Relaxed point defects in SbGe3N3S3 (P63)

Each is one defect in a periodic cell, named by the atoms that it adds and removes. Nearby atoms may have rearranged, and its site needn't be the most stable one. Unless it was free, the lattice is the bulk crystal's, which may come from another functional.

N in place of one Ge atom (Ge17N19S18Sb6, charge +3), loosely relaxed in r2SCAN+rVV10:
60
Lattice="9.2946 0 -5.0089 -4.6473 8.0494 -5.0089 4.6473 8.0494 5.0089" pbc="T T T"
N 3.386 9.097 -8.114
Ge 5.169 9.488 -7.731
Ge 5.815 6.373 -7.466
Ge 2.828 7.441 -7.403
N 5.218 9.64 -5.885
S 8.339 12.44 -5.941
S 2.033 10.785 -5.842
S 3.481 4.354 -5.679
N 5.877 6.746 -5.661
S 6.369 2.84 -5.596
N 3.035 7.574 -5.582
S -1.409 8.585 -5.308
Ge 6.479 8.455 -5.099
Ge 3.486 9.321 -5.091
Ge 7.726 1.306 -4.902
Ge 4.199 6.272 -4.895
Ge 8.694 14.359 -4.933
N -2.732 7.87 -4.698
Sb 9.196 10.711 -4.335
Sb 4.442 2.733 -4.065
Sb 0.893 11.396 -3.789
N -3.047 8.014 -3.375
S 5.678 11.801 -3.413
S 7.306 5.258 -3.291
S 0.956 7.166 -3.324
S 10.192 7.162 -3.304
S -1.936 5.036 -3.235
N 6.386 8.549 -3.23
N 3.49 9.315 -3.214
S 2.66 13.489 -3.236
N 4.286 6.414 -3.051
N 8.696 14.211 -3.095
S 5.423 15.15 -3.08
S 1.204 3.885 -3.022
Ge 2.951 7.635 -2.48
Ge 5.176 9.837 -2.542
Ge 6.02 6.872 -2.44
Sb 9.474 5.109 -2.242
Sb -0.042 5.589 -1.706
Sb 4.741 13.231 -1.664
S -0.866 9.004 -0.947
S 8.402 9.066 -0.658
N 5.095 9.865 -0.664
S 1.954 10.893 -0.721
N 5.941 6.999 -0.59
N 3.026 7.668 -0.61
N 12.272 7.653 -0.646
N 0.095 2.015 -0.488
S 3.935 4.327 -0.425
N 1.176 15.054 -0.449
Ge 3.391 9.42 0.031
Ge 4.281 6.422 0.067
Ge 6.396 8.7 0.075
S 0.953 2.957 0.637
N 4.311 6.56 1.945
N 3.403 9.396 1.91
N 6.307 8.759 1.969
Ge 2.924 7.675 2.517
Ge 6 7.045 2.624
Ge 5.043 10.02 2.638

N in place of one Ge atom (Ge17N19S18Sb6, charge -1), loosely relaxed in r2SCAN+rVV10:
60
Lattice="9.2946 0 -5.0089 -4.6473 8.0494 -5.0089 4.6473 8.0494 5.0089" pbc="T T T"
N 3.56 9.297 -8.205
N 4.195 6.349 -8.086
Ge 5.226 9.789 -7.561
Ge 5.961 6.53 -7.476
Ge 2.948 7.654 -7.522
S -0.49 8.859 -6.289
S 8.431 12.495 -5.851
S 3.498 4.381 -5.807
S 8.4 9.005 -5.817
N 2.986 7.642 -5.682
N 5.167 9.65 -5.712
N 5.894 6.797 -5.649
S 2.201 11.046 -5.624
S 6.244 2.82 -5.508
Ge 7.946 1.541 -5.02
Ge 4.165 6.302 -5.015
Ge 6.445 8.48 -4.983
Ge 3.415 9.346 -5.005
Ge 8.806 14.429 -4.903
N -3.069 8.269 -4.735
Sb 0.051 10.298 -4.539
Sb 9.337 10.743 -4.299
Sb 4.282 2.762 -3.98
S 0.994 3.801 -3.46
S 5.759 15.033 -3.513
N -3.045 8.245 -3.419
S 7.405 5.303 -3.257
S 10.493 3.73 -3.204
S -1.982 4.991 -3.165
N 4.247 6.322 -3.164
N 3.448 9.155 -3.162
S 5.606 11.787 -3.247
S 0.861 6.998 -3.137
S 10.203 7.034 -3.131
N 6.334 8.499 -3.13
S 2.729 13.504 -2.949
Ge 5.94 6.766 -2.471
Ge 2.85 7.447 -2.506
Ge 5.086 9.792 -2.499
Sb 4.845 13.669 -1.659
Sb 9.277 5.276 -1.637
Sb -0.039 4.721 -1.44
N -0.048 2.512 -0.919
S 1.882 10.701 -0.925
S 3.602 4.267 -0.666
N 12.509 7.798 -0.67
N 5.005 9.682 -0.654
N 5.918 6.802 -0.603
N 3.022 7.457 -0.636
S 8.313 9.068 -0.621
N 1.301 15.159 -0.347
Ge 3.27 9.221 -0.082
Ge 6.315 8.534 0.043
Ge 4.257 6.22 0.099
N 3.257 9.289 1.762
N 6.217 8.694 1.907
N 4.332 6.482 1.964
Ge 4.915 9.961 2.386
Ge 2.929 7.61 2.521
Ge 6.022 7.041 2.701

N in place of one Ge atom (Ge17N19S18Sb6, charge -3), loosely relaxed in r2SCAN+rVV10:
60
Lattice="9.2946 0 -5.0089 -4.6473 8.0494 -5.0089 4.6473 8.0494 5.0089" pbc="T T T"
N 4.418 6.415 -8.187
N 3.632 9.284 -8.194
Ge 3.083 7.581 -7.59
Ge 6.163 6.748 -7.513
Ge 5.286 9.789 -7.473
S 1.894 10.683 -5.862
S 3.613 4.349 -5.832
N 3.095 7.567 -5.738
S 8.476 9.088 -5.653
N 5.996 6.847 -5.638
N 5.115 9.745 -5.603
S 8.099 12.464 -5.593
S 6.349 2.712 -5.542
S -1.399 8.903 -5.203
Ge 4.29 6.291 -5.058
Ge 8.116 1.475 -5.018
Ge 6.453 8.557 -4.978
Ge 3.376 9.289 -5.042
Ge 9.107 14.409 -5.038
N -2.743 9.072 -4.27
Sb 0.02 10.683 -4.182
Sb 9.361 10.895 -4.198
Sb 4.376 2.684 -4.123
S 1.068 3.7 -3.528
S 2.826 13.524 -3.493
S 5.68 15.189 -3.299
S 10.434 3.756 -3.176
S 7.416 5.297 -3.217
N 4.247 6.329 -3.204
S 0.865 6.946 -3.248
N 3.379 9.182 -3.19
S 5.639 11.781 -3.179
S -1.917 5.007 -3.102
S 10.182 7.099 -3.06
N 6.296 8.511 -3.126
N -2.669 8.545 -2.92
Ge 2.816 7.451 -2.584
Ge 5.93 6.766 -2.505
Ge 5.037 9.774 -2.515
Sb 4.543 13.537 -1.744
Sb 9.317 5.299 -1.612
Sb 0.038 4.682 -1.498
N 0.007 2.508 -0.988
S 1.914 10.833 -0.886
S 3.583 4.236 -0.761
N 5.821 6.791 -0.656
N 2.924 7.497 -0.718
N 12.652 7.77 -0.698
S 8.254 9.039 -0.726
N 4.967 9.649 -0.676
N 1.472 14.457 -0.715
Ge 3.225 9.242 -0.102
Ge 4.127 6.234 -0.015
Ge 6.272 8.484 0.024
N 3.294 9.245 1.735
N 4.21 6.366 1.824
N 6.205 8.514 1.881
Ge 4.988 9.86 2.365
Ge 5.949 6.74 2.549
Ge 2.955 7.579 2.52

N in place of one Ge atom (Ge17N19S18Sb6, charge +2, atomic moments summing to 0.5 μB), loosely relaxed in r2SCAN+rVV10:
60
Lattice="9.2946 0 -5.0089 -4.6473 8.0494 -5.0089 4.6473 8.0494 5.0089" pbc="T T T"
N 3.381 9.079 -8.139
Ge 5.153 9.568 -7.762
Ge 5.807 6.382 -7.49
Ge 2.842 7.434 -7.425
N 5.202 9.633 -5.903
S 1.994 10.75 -5.853
S 8.335 12.404 -5.934
S 3.478 4.353 -5.691
N 5.887 6.728 -5.676
S 6.412 2.881 -5.569
N 3.04 7.562 -5.601
S -1.439 8.631 -5.303
Ge 6.465 8.451 -5.12
Ge 3.481 9.312 -5.109
Ge 8.696 14.344 -4.969
Ge 7.74 1.283 -4.935
Ge 4.204 6.267 -4.915
N -2.751 7.879 -4.702
Sb 9.217 10.666 -4.35
Sb 4.459 2.76 -4.073
Sb 0.832 11.359 -3.816
S 10.277 7.093 -3.372
N -3.08 8.026 -3.394
S 5.69 11.786 -3.415
S 0.951 7.146 -3.312
N 6.37 8.528 -3.251
S -1.936 5.046 -3.247
N 3.487 9.306 -3.231
S 2.656 13.446 -3.216
S 7.45 5.298 -3.148
N 4.278 6.395 -3.072
N 8.692 14.195 -3.123
S 1.204 3.877 -3.001
S 5.406 15.157 -3.029
Ge 5.178 9.814 -2.561
Ge 6.027 6.822 -2.474
Ge 2.954 7.624 -2.496
Sb -0.054 5.572 -1.678
Sb 4.738 13.198 -1.655
Sb 9.263 5.749 -1.54
S -0.88 8.994 -0.969
N 12.218 7.616 -0.664
S 8.424 9.098 -0.678
N 5.115 9.859 -0.682
S 1.957 10.862 -0.741
N 5.95 6.992 -0.611
N 3.048 7.667 -0.63
N 0.131 1.88 -0.524
N 1.192 15.019 -0.464
S 3.922 4.336 -0.448
Ge 6.414 8.685 0.05
Ge 3.412 9.411 0.02
Ge 4.295 6.426 0.066
S 0.882 2.97 0.586
N 4.328 6.563 1.941
N 6.347 8.74 1.941
N 3.44 9.389 1.89
Ge 2.909 7.672 2.484
Ge 6.015 7.034 2.612
Ge 5.073 9.984 2.63

N in place of one Ge atom (Ge17N19S18Sb6, charge -2, atomic moments summing to 0.7 μB), loosely relaxed in r2SCAN+rVV10:
60
Lattice="9.2946 0 -5.0089 -4.6473 8.0494 -5.0089 4.6473 8.0494 5.0089" pbc="T T T"
N 4.369 6.452 -8.189
N 3.547 9.291 -8.221
N 6.48 8.621 -8.031
Ge 6.12 6.764 -7.574
Ge 3.017 7.598 -7.577
Ge 5.142 9.867 -7.454
S 3.564 4.359 -5.876
S 1.926 10.745 -5.838
N 5.944 6.867 -5.708
N 3.031 7.572 -5.723
S 8.435 9.069 -5.702
S 8.192 12.469 -5.672
S 6.343 2.779 -5.61
N 5.067 9.724 -5.61
S -1.142 8.666 -5.16
Ge 8.033 1.462 -5.058
Ge 4.25 6.294 -5.084
Ge 6.421 8.545 -5.004
Ge 3.328 9.286 -5.015
Ge 9.036 14.462 -5.04
Sb 4.372 2.703 -4.183
Sb 0.023 10.591 -4.16
Sb 9.347 10.859 -4.23
N -2.158 9.318 -3.987
S 1.047 3.686 -3.497
S 2.783 13.451 -3.361
S 7.394 5.289 -3.266
S 5.628 11.741 -3.26
S 5.628 15.163 -3.286
S 10.394 3.794 -3.155
S -1.895 5.101 -3.19
N 4.242 6.293 -3.224
S 10.192 7.073 -3.175
N 6.279 8.484 -3.154
N 3.368 9.149 -3.168
S 0.87 6.885 -3.147
Ge 2.84 7.414 -2.552
Ge 5.92 6.742 -2.522
Ge 5.036 9.748 -2.524
Sb 4.628 13.447 -1.733
Sb 9.26 5.369 -1.648
Sb 0.034 4.686 -1.494
N 0.064 2.416 -0.929
S 1.915 10.772 -0.881
S 8.284 9.024 -0.779
S 3.571 4.192 -0.701
N 5.858 6.764 -0.665
N 2.98 7.459 -0.69
N 12.472 7.74 -0.676
N 4.997 9.642 -0.684
N 1.403 14.837 -0.618
Ge 3.265 9.213 -0.088
Ge 4.183 6.202 0.025
Ge 6.309 8.472 0.001
N 3.323 9.229 1.748
N 4.255 6.376 1.864
N 6.266 8.532 1.855
Ge 5.013 9.833 2.388
Ge 2.935 7.562 2.51
Ge 5.983 6.808 2.599

S in place of one N atom (Ge18N17S19Sb6, charge +1), relaxed in r2SCAN+rVV10:
60
Lattice="9.2946 0 -5.0089 -4.6473 8.0494 -5.0089 4.6473 8.0494 5.0089" pbc="T T T"
N 4.333 6.417 -8.163
N 3.538 9.225 -8.163
Ge 2.969 7.552 -7.501
Ge 5.995 6.557 -7.374
Ge 5.048 9.983 -7.395
S -0.829 9.068 -6.027
S 3.624 4.31 -5.792
S 1.977 10.817 -5.845
S 6.583 2.738 -5.724
S 8.286 12.376 -5.723
N 5.865 6.822 -5.561
N 2.972 7.563 -5.65
S 8.42 8.995 -5.557
N 5.05 9.718 -5.576
Ge -2.831 8.576 -5.28
Ge 8.051 1.28 -5.001
Ge 4.149 6.268 -4.954
Ge 3.31 9.298 -4.979
Ge 8.926 14.347 -5.009
Ge 6.374 8.531 -4.915
Sb 0.031 10.706 -4.336
Sb 4.613 2.65 -4.221
Sb 9.321 10.791 -4.115
S 1.045 3.719 -3.351
S 0.827 7.062 -3.258
S 2.739 13.347 -3.327
S 5.653 15.098 -3.338
S 10.289 3.864 -3.171
S -1.916 5.113 -3.193
S 7.335 5.338 -3.245
S 10.169 7.126 -3.215
S 5.648 11.775 -3.25
N 4.144 6.36 -3.111
N 6.209 8.514 -3.082
S -2.444 8.661 -3.068
N 3.317 9.254 -3.13
Ge 5.866 6.767 -2.464
Ge 2.824 7.556 -2.478
Ge 5.007 9.822 -2.472
Sb 0.082 5.29 -1.704
Sb 4.644 13.462 -1.742
Sb 9.206 5.493 -1.635
S 3.572 4.308 -0.787
S 8.336 9.029 -0.794
S 1.872 10.796 -0.762
N 0.447 1.733 -0.704
N 1.3 14.888 -0.705
N 5.824 6.828 -0.616
N 2.908 7.557 -0.627
N 12.354 7.587 -0.616
N 4.991 9.714 -0.626
Ge 4.13 6.279 0.018
Ge 6.339 8.538 -0.017
Ge 3.271 9.297 0.017
N 6.265 8.511 1.837
N 4.185 6.351 1.869
N 3.356 9.247 1.868
Ge 5.929 6.749 2.441
Ge 5.052 9.819 2.438
Ge 2.886 7.55 2.546

S in place of one Sb atom (Ge18N18S19Sb5, charge +1), loosely relaxed in r2SCAN+rVV10:
60
Lattice="9.2946 0 -5.0089 -4.6473 8.0494 -5.0089 4.6473 8.0494 5.0089" pbc="T T T"
N 4.234 6.405 -8.112
N 6.292 8.593 -8.125
N 3.36 9.255 -8.131
Ge 5.953 6.828 -7.47
Ge 2.877 7.551 -7.457
Ge 5.023 9.807 -7.469
S 3.618 4.335 -5.753
S -0.922 9.022 -5.759
S 6.562 2.78 -5.736
S 8.421 9.033 -5.738
S 1.94 10.813 -5.749
S 8.258 12.368 -5.746
N 5.925 6.861 -5.605
N 3.011 7.587 -5.608
N 5.065 9.748 -5.63
Ge 7.952 1.26 -4.978
Ge 4.225 6.296 -4.975
Ge -2.918 8.559 -4.976
Ge 6.411 8.58 -4.979
Ge 3.349 9.325 -4.953
Ge 8.837 14.335 -4.951
Sb 4.612 2.68 -4.193
Sb 0.025 10.697 -4.195
Sb 9.314 10.765 -4.192
S 10.185 3.82 -3.362
S 7.512 5.376 -3.36
S 10.18 6.916 -3.36
S 0.97 3.697 -3.285
S -1.936 5.36 -3.29
S 0.96 7.041 -3.289
S 5.668 11.787 -3.25
S 2.725 13.349 -3.248
S 5.544 15.113 -3.247
N 4.297 6.352 -3.115
N 6.335 8.561 -3.122
N 3.429 9.227 -3.105
Ge 5.98 6.847 -2.457
Ge 2.934 7.527 -2.462
Ge 5.101 9.83 -2.449
S 9.296 5.368 -2.243
Sb -0.006 5.366 -1.755
Sb 4.64 13.411 -1.69
S 3.607 4.287 -0.72
S 8.392 9.019 -0.742
S 1.948 10.797 -0.746
N 0.388 1.698 -0.598
N 5.911 6.836 -0.617
N 2.981 7.536 -0.599
N 12.259 7.56 -0.619
N 5.064 9.695 -0.6
N 1.216 14.912 -0.599
Ge 4.225 6.256 0.031
Ge 3.34 9.29 0.033
Ge 6.403 8.536 0.058
N 4.242 6.332 1.888
N 6.274 8.514 1.906
N 3.349 9.2 1.892
Ge 5.049 9.792 2.547
Ge 5.958 6.765 2.56
Ge 2.932 7.494 2.552

S in place of one Ge atom (Ge17N18S19Sb6, charge +1, atomic moments summing to 0.5 μB), loosely relaxed in r2SCAN+rVV10:
60
Lattice="9.2946 0 -5.0089 -4.6473 8.0494 -5.0089 4.6473 8.0494 5.0089" pbc="T T T"
N 6.039 8.439 -8.407
N 3.301 9.24 -8.154
Ge 5.866 6.684 -7.552
Ge 4.982 9.847 -7.563
Ge 2.836 7.543 -7.464
S 8.346 9.017 -5.918
S 6.639 2.762 -5.821
S 3.641 4.3 -5.76
S 1.906 10.747 -5.822
S 8.33 12.351 -5.84
N 5.87 6.846 -5.713
N 5.048 9.692 -5.725
N 2.97 7.555 -5.622
S -1.305 8.903 -5.545
Ge 6.382 8.539 -5.058
Ge 7.909 1.198 -4.989
Ge 4.198 6.284 -4.987
S -3.069 8.471 -4.991
Ge 3.333 9.308 -5.004
Ge 8.735 14.308 -4.974
Sb 9.253 10.637 -4.258
Sb 4.698 2.686 -4.224
Sb 0.414 11.213 -3.881
S 10.307 3.722 -3.325
S -1.925 5.3 -3.315
S 7.371 5.322 -3.322
S 10.243 7.062 -3.337
S 5.683 11.799 -3.316
S 0.926 7.078 -3.249
N 6.325 8.547 -3.2
S 5.466 15.171 -3.185
S 1.113 3.756 -3.078
N 4.254 6.391 -3.139
N 3.419 9.269 -3.148
N 8.77 14.362 -3.129
S 2.72 13.273 -3.033
Ge 5.976 6.814 -2.512
Ge 2.928 7.569 -2.471
Ge 5.116 9.831 -2.518
Sb 9.282 5.379 -1.764
Sb -0.045 5.448 -1.669
Sb 4.788 13.392 -1.627
S 8.453 9.037 -0.789
N 5.961 6.875 -0.655
N 12.213 7.537 -0.658
N 5.12 9.769 -0.653
S 1.958 10.799 -0.689
N 0.461 1.49 -0.56
S 3.696 4.299 -0.613
N 3.059 7.597 -0.618
N 1.17 15.032 -0.554
Ge 4.281 6.302 0.016
Ge 6.447 8.575 -0.015
Ge 3.417 9.332 0.037
N 6.383 8.545 1.845
N 4.305 6.415 1.889
N 3.483 9.262 1.903
Ge 6.017 6.835 2.542
Ge 2.929 7.553 2.487
Ge 5.177 9.796 2.543

Sb in place of one S atom (Ge18N18S17Sb7, charge -1), loosely relaxed in r2SCAN+rVV10:
60
Lattice="9.2946 0 -5.0089 -4.6473 8.0494 -5.0089 4.6473 8.0494 5.0089" pbc="T T T"
N 4.181 6.341 -8.155
N 6.239 8.489 -8.125
N 3.346 9.214 -8.144
Ge 5.887 6.742 -7.473
Ge 2.858 7.515 -7.486
Ge 5.026 9.783 -7.489
S 1.893 10.781 -5.783
S 6.548 2.745 -5.74
S 3.563 4.287 -5.738
S -0.928 9.064 -5.675
S 8.293 12.305 -5.737
N 5.819 6.815 -5.624
N 2.956 7.55 -5.636
N 5.01 9.718 -5.643
Ge 7.954 1.233 -4.988
Ge 4.163 6.26 -4.969
Ge -2.938 8.528 -4.97
Ge 6.401 8.537 -5.044
Ge 3.307 9.298 -4.995
Ge 8.832 14.309 -5.002
Sb 4.604 2.666 -4.188
Sb -0.011 10.825 -4.166
Sb 9.499 10.786 -4.169
S 1.052 6.923 -3.421
S 10.292 3.691 -3.279
S 5.651 11.786 -3.262
S 2.693 13.366 -3.296
S 1.02 3.758 -3.175
S 7.379 5.285 -3.248
S 10.187 7.052 -3.232
N 6.323 8.52 -3.167
S 5.492 15.106 -3.215
S -1.871 5.349 -3.147
N 4.255 6.361 -3.119
N 3.413 9.244 -3.145
Ge 5.97 6.797 -2.495
Ge 2.93 7.551 -2.5
Ge 5.111 9.791 -2.512
Sb 9.312 5.321 -1.698
Sb 4.585 13.359 -1.685
Sb -0.037 5.743 -1.517
Sb -0.648 8.942 -1.19
S 3.576 4.354 -0.777
S 8.405 8.995 -0.743
N 5.104 9.715 -0.657
S 2.145 10.983 -0.737
N 0.376 1.635 -0.615
N 5.883 6.857 -0.636
N 12.254 7.54 -0.643
N 2.966 7.61 -0.642
N 1.235 14.873 -0.63
Ge 4.189 6.307 -0.001
Ge 6.402 8.545 0.034
Ge 3.39 9.347 0.008
N 4.22 6.371 1.858
N 6.288 8.539 1.886
N 3.399 9.251 1.863
Ge 5.932 6.802 2.521
Ge 2.903 7.557 2.51
Ge 5.084 9.868 2.538

Sb in place of one Ge atom (Ge17N18S18Sb7, charge +1), loosely relaxed in r2SCAN+rVV10:
60
Lattice="9.2946 0 -5.0089 -4.6473 8.0494 -5.0089 4.6473 8.0494 5.0089" pbc="T T T"
N 4.232 6.375 -8.147
N 6.32 8.521 -8.059
N 3.41 9.233 -8.139
Ge 5.935 6.745 -7.451
Ge 2.893 7.538 -7.483
Ge 5.071 9.827 -7.459
S 6.575 2.754 -5.778
S 3.618 4.318 -5.774
S 8.397 9.022 -5.768
S -0.641 9.104 -5.756
S 1.99 10.817 -5.815
S 8.253 12.357 -5.768
N 5.886 6.835 -5.609
N 2.986 7.566 -5.632
N 5.073 9.717 -5.617
Ge 7.968 1.264 -4.978
Ge 4.193 6.279 -4.968
Ge 6.405 8.536 -4.976
Sb -2.78 8.569 -5.022
Ge 3.355 9.3 -4.982
Ge 8.836 14.315 -4.986
Sb 4.642 2.692 -4.217
Sb 9.29 10.723 -4.208
Sb 0.176 10.9 -4.148
S 1.025 3.743 -3.271
S 10.318 3.726 -3.253
S -1.932 5.304 -3.266
S 7.352 5.295 -3.257
S 0.889 7.054 -3.271
S 5.669 11.768 -3.277
S 2.707 13.338 -3.328
S 5.539 15.111 -3.253
S 10.173 7.071 -3.248
N 4.217 6.373 -3.119
N 6.301 8.525 -3.126
N 3.383 9.256 -3.132
Ge 5.942 6.788 -2.475
Ge 2.88 7.553 -2.493
Ge 5.081 9.803 -2.482
Sb -0.004 5.369 -1.702
Sb 9.272 5.363 -1.697
Sb 4.631 13.369 -1.73
S 8.383 9.033 -0.758
S 1.921 10.828 -0.757
N 0.386 1.73 -0.665
S 3.666 4.315 -0.749
N 1.258 14.818 -0.676
N 5.874 6.867 -0.62
N 2.947 7.579 -0.64
N 12.312 7.576 -0.637
N 5.046 9.73 -0.627
Ge 4.177 6.316 -0.001
Ge 6.389 8.562 0.023
Ge 3.317 9.316 0.001
N 4.2 6.365 1.856
N 6.296 8.531 1.894
N 3.371 9.242 1.856
Ge 5.924 6.758 2.462
Ge 2.879 7.548 2.521
Ge 5.045 9.828 2.473

Sb in place of one Ge atom (Ge17N18S18Sb7, charge -1), loosely relaxed in r2SCAN+rVV10:
60
Lattice="9.2946 0 -5.0089 -4.6473 8.0494 -5.0089 4.6473 8.0494 5.0089" pbc="T T T"
N 4.256 6.408 -8.102
N 3.416 9.255 -8.118
N 6.314 8.539 -8.045
Ge 2.887 7.576 -7.483
Ge 5.954 6.805 -7.446
Ge 5.09 9.803 -7.428
S 3.534 4.39 -5.811
S 6.44 2.744 -5.661
S 8.416 9.023 -5.696
S 8.299 12.397 -5.73
N 5.892 6.841 -5.591
N 2.977 7.633 -5.632
N 5.122 9.72 -5.576
S 2.365 11.171 -5.609
Sb -2.658 8.762 -5.051
Ge 7.928 1.299 -4.95
Ge 4.178 6.302 -5.002
Ge 3.393 9.355 -4.959
Ge 6.421 8.526 -4.927
Ge 8.874 14.377 -4.935
Sb 0.144 10.444 -4.815
Sb 9.309 10.765 -4.175
Sb 4.518 2.783 -4.038
S 5.779 14.801 -3.528
S 0.926 3.706 -3.348
S 7.338 5.316 -3.27
S 0.87 7.049 -3.276
S 10.315 3.733 -3.191
S -1.95 5.294 -3.23
S 10.127 7.059 -3.173
S 5.628 11.739 -3.195
S 2.718 13.417 -3.222
N 4.21 6.361 -3.145
N 6.295 8.513 -3.072
N 3.38 9.211 -3.108
Ge 5.913 6.772 -2.455
Ge 2.874 7.513 -2.491
Ge 5.051 9.784 -2.433
S 4.712 0.929 -1.692
Sb 0.006 5.326 -1.721
Sb 4.686 13.533 -1.727
Sb 9.219 5.321 -1.65
S 3.536 4.305 -0.831
S 1.897 10.778 -0.779
N 0.282 1.8 -0.659
N 5.844 6.812 -0.595
N 2.922 7.499 -0.632
N 12.305 7.594 -0.607
S 8.343 9.057 -0.594
N 4.988 9.661 -0.588
N 1.248 14.936 -0.6
Ge 4.157 6.231 0.041
Ge 3.253 9.248 0.01
Ge 6.332 8.521 0.078
N 4.183 6.36 1.892
N 6.183 8.547 1.929
N 3.26 9.225 1.866
Ge 4.927 9.827 2.503
Ge 5.898 6.792 2.563
Ge 2.845 7.521 2.561

Ge in place of one N atom (Ge19N17S18Sb6, charge +1), loosely relaxed in r2SCAN+rVV10:
60
Lattice="9.2946 0 -5.0089 -4.6473 8.0494 -5.0089 4.6473 8.0494 5.0089" pbc="T T T"
N 4.389 6.411 -8.16
N 3.6 9.246 -8.131
Ge 3.025 7.561 -7.519
Ge 6.057 6.526 -7.314
Ge 5.111 10.037 -7.308
S 8.227 8.86 -5.852
S 3.577 4.247 -5.807
S 2.015 10.877 -5.847
S 8.331 12.433 -5.8
S 6.621 2.706 -5.706
N 2.921 7.545 -5.665
N 5.768 6.707 -5.484
N 4.981 9.723 -5.479
Ge -2.659 8.614 -5.26
Ge 8.15 1.306 -4.964
Ge 3.24 9.276 -4.964
Ge 9.023 14.388 -5.001
Ge 4.041 6.208 -4.937
Ge 6.214 8.434 -4.909
Sb 0.014 10.669 -4.467
Sb 9.281 10.781 -4.286
Sb 4.631 2.607 -4.246
S 1.109 3.718 -3.358
S 5.723 15.08 -3.403
S 5.623 11.767 -3.292
S 2.752 13.363 -3.322
S 7.308 5.366 -3.232
S 0.751 7.051 -3.236
S 10.178 7.227 -3.203
S -1.987 4.911 -3.106
N 4.051 6.347 -3.091
N 6.176 8.491 -3.081
N 3.258 9.236 -3.113
S 10.234 3.986 -3.044
Ge -2.311 8.685 -2.854
Ge 5.791 6.741 -2.466
Ge 4.968 9.822 -2.499
Ge 2.758 7.553 -2.441
Sb 4.691 13.49 -1.78
Sb 0.053 5.2 -1.71
Sb 9.125 5.63 -1.591
S 3.899 1.055 -1.213
S 3.52 4.331 -0.773
S 8.33 9.003 -0.836
S 1.871 10.776 -0.813
N 0.549 1.741 -0.688
N 4.985 9.721 -0.651
N 1.391 14.931 -0.7
N 5.786 6.825 -0.619
N 2.883 7.57 -0.592
N 12.432 7.617 -0.595
Ge 6.328 8.538 -0.048
Ge 3.29 9.306 0.034
Ge 4.108 6.29 0.054
N 6.296 8.521 1.803
N 4.195 6.389 1.899
N 3.405 9.285 1.88
Ge 5.96 6.78 2.445
Ge 5.115 9.827 2.452
Ge 2.908 7.602 2.576

Ge in place of one N atom (Ge19N17S18Sb6, charge +3), loosely relaxed in r2SCAN+rVV10:
60
Lattice="9.2946 0 -5.0089 -4.6473 8.0494 -5.0089 4.6473 8.0494 5.0089" pbc="T T T"
N 4.366 6.458 -8.151
N 3.598 9.215 -8.158
Ge 2.956 7.547 -7.508
Ge 5.992 6.559 -7.267
Ge 5.023 10.036 -7.305
S 8.225 8.874 -5.86
S 2.017 10.865 -5.885
S 3.572 4.264 -5.832
S 8.315 12.437 -5.752
S 6.673 2.792 -5.694
N 2.894 7.546 -5.656
N 5.756 6.725 -5.45
N 4.971 9.705 -5.497
Ge -2.657 8.622 -5.32
Ge 8.152 1.306 -5.007
Ge 9.018 14.399 -5
Ge 4.017 6.22 -4.917
Ge 6.227 8.449 -4.886
Ge 3.22 9.269 -4.948
Sb -0.004 10.691 -4.511
Sb 4.629 2.607 -4.299
Sb 9.333 10.797 -4.273
S 1.03 3.726 -3.393
S 5.687 15.066 -3.416
S 5.642 11.751 -3.289
S 2.738 13.33 -3.337
S 7.349 5.365 -3.225
S 0.746 7.049 -3.221
S 10.182 7.087 -3.199
S -1.974 5.041 -3.089
N 4.052 6.364 -3.082
N 6.184 8.492 -3.065
N 3.259 9.247 -3.103
S 10.331 3.928 -3.03
Ge -2.198 8.717 -2.876
Ge 5.803 6.731 -2.465
Ge 4.972 9.821 -2.482
Ge 2.755 7.568 -2.427
Sb 4.666 13.459 -1.782
Sb 0.103 5.21 -1.668
Sb 9.131 5.586 -1.518
S 3.907 1.055 -1.258
S 3.508 4.344 -0.813
S 8.357 8.964 -0.849
S 1.913 10.834 -0.779
N 0.556 1.756 -0.695
N 1.391 14.929 -0.699
N 5.791 6.814 -0.62
N 2.869 7.578 -0.578
N 12.421 7.619 -0.602
N 4.995 9.715 -0.638
Ge 6.335 8.525 -0.05
Ge 4.109 6.291 0.045
Ge 3.292 9.311 0.045
N 6.29 8.51 1.802
N 4.2 6.36 1.892
N 3.387 9.262 1.891
Ge 5.961 6.758 2.437
Ge 5.103 9.824 2.435
Ge 2.918 7.567 2.566

Ge in place of one N atom (Ge19N17S18Sb6, charge +5), relaxed in r2SCAN+rVV10:
60
Lattice="9.2946 0 -5.0089 -4.6473 8.0494 -5.0089 4.6473 8.0494 5.0089" pbc="T T T"
N 4.353 6.443 -8.228
N 3.591 9.15 -8.237
Ge 2.948 7.498 -7.541
Ge 6.016 6.487 -7.432
Ge 4.413 10.38 -7.144
S 2.112 10.694 -6.042
S 8.248 9.043 -5.758
S 6.552 2.827 -5.692
N 2.845 7.393 -5.684
S 8.55 12.401 -5.716
N 5.793 6.664 -5.615
N 4.906 9.56 -5.591
Ge 8.922 14.436 -5.069
Ge 7.975 1.312 -5.042
Ge 4.072 6.132 -5.006
Ge 6.254 8.405 -5.045
Ge 3.209 9.074 -4.973
S -1.126 9.407 -4.465
Sb 4.521 2.58 -4.265
Sb 9.835 11.171 -3.922
Sb 0.949 11.549 -3.926
S 5.545 11.685 -3.495
S 2.699 13.477 -3.465
S 10.162 7.193 -3.388
S 1.134 3.759 -3.303
S 5.596 15.053 -3.336
S 7.31 5.319 -3.237
N 6.129 8.436 -3.211
N 4.042 6.277 -3.15
S 0.612 6.772 -3.126
N 3.172 9.183 -3.136
S 10.263 3.877 -2.993
Ge -1.278 8.026 -2.683
Ge 4.972 9.759 -2.59
Ge 5.798 6.724 -2.514
Ge 2.766 7.474 -2.467
Sb 4.784 13.25 -1.804
Sb 9.171 5.761 -1.655
Sb -0.164 4.81 -1.542
S 8.38 8.979 -0.911
S 1.878 10.728 -0.902
N 0.341 1.909 -0.81
S 8.151 12.244 -0.847
N 5.822 6.885 -0.663
N 12.326 7.643 -0.689
N 5.019 9.748 -0.727
N 1.335 15.069 -0.709
S 3.905 4.269 -0.582
N 2.896 7.542 -0.648
Ge 1.684 0.738 -0.385
Ge 6.383 8.582 -0.113
Ge 3.304 9.296 -0.101
Ge 4.157 6.337 0.007
S 2.505 12.858 1.669
N 6.336 8.612 1.799
N 3.32 9.324 1.758
N 4.194 6.457 1.863
Ge 5.013 9.857 2.295
Ge 5.915 6.889 2.422
Ge 2.837 7.625 2.47
